Relaxed crystal structures

HfMnSb2 (P-3m1), relaxed in PBEsol:
{"group": "P-3m1", "cell": {"a": 3.96, "c": 6.293}, "sites": [["Hf", "1a", 0, 0, 0], ["Mn", "1b", 0, 0, 0.5], ["Sb", "2d", "1/3", "2/3", 0.2797]]}

NpPuB4 (P6/mmm), relaxed in r2SCAN:
{"group": "P6/mmm", "cell": {"a": 3.148, "c": 8.065}, "sites": [["Np", "1a", 0, 0, 0], ["Pu", "1b", 0, 0, 0.5], ["B", "4h", "1/3", "2/3", 0.2453]]}

ZrFe5Si3 (P63/m), relaxed in r2SCAN:
{"group": "P6_3/m", "cell": {"a": 15.54, "c": 3.366}, "sites": [["Zr", "6h", 0.296, 0.9002, 0.75], ["Fe", "6h", 0.2744, 0.055, 0.25], ["Fe", "6h", 0.4616, 0.9238, 0.25], ["Fe", "6h", 0.1503, 0.7386, 0.25], ["Fe", "6h", 0.574, 0.2187, 0.25], ["Fe", "6h", 0.1138, 0.9801, 0.75], ["Si", "6h", 0.1478, 0.8908, 0.25], ["Si", "6h", 0.4255, 0.0546, 0.25], ["Si", "6h", 0.3126, 0.7626, 0.25]]}

Mn6Fe7 (C2/m), relaxed in r2SCAN:
{"group": "C2/m", "cell": {"a": 8.937, "b": 3.161, "c": 11.614, "beta": 95.11}, "sites": [["Mn", "4i", 0.0752, 0, 0.7634], ["Mn", "4i", 0.3054, 0, 0.0739], ["Mn", "4i", 0.4639, 0, 0.6118], ["Fe", "2a", 0, 0, 0], ["Fe", "4i", 0.1685, 0, 0.544], ["Fe", "4i", 0.2282, 0, 0.303], ["Fe", "4i", 0.3855, 0, 0.8451]]}
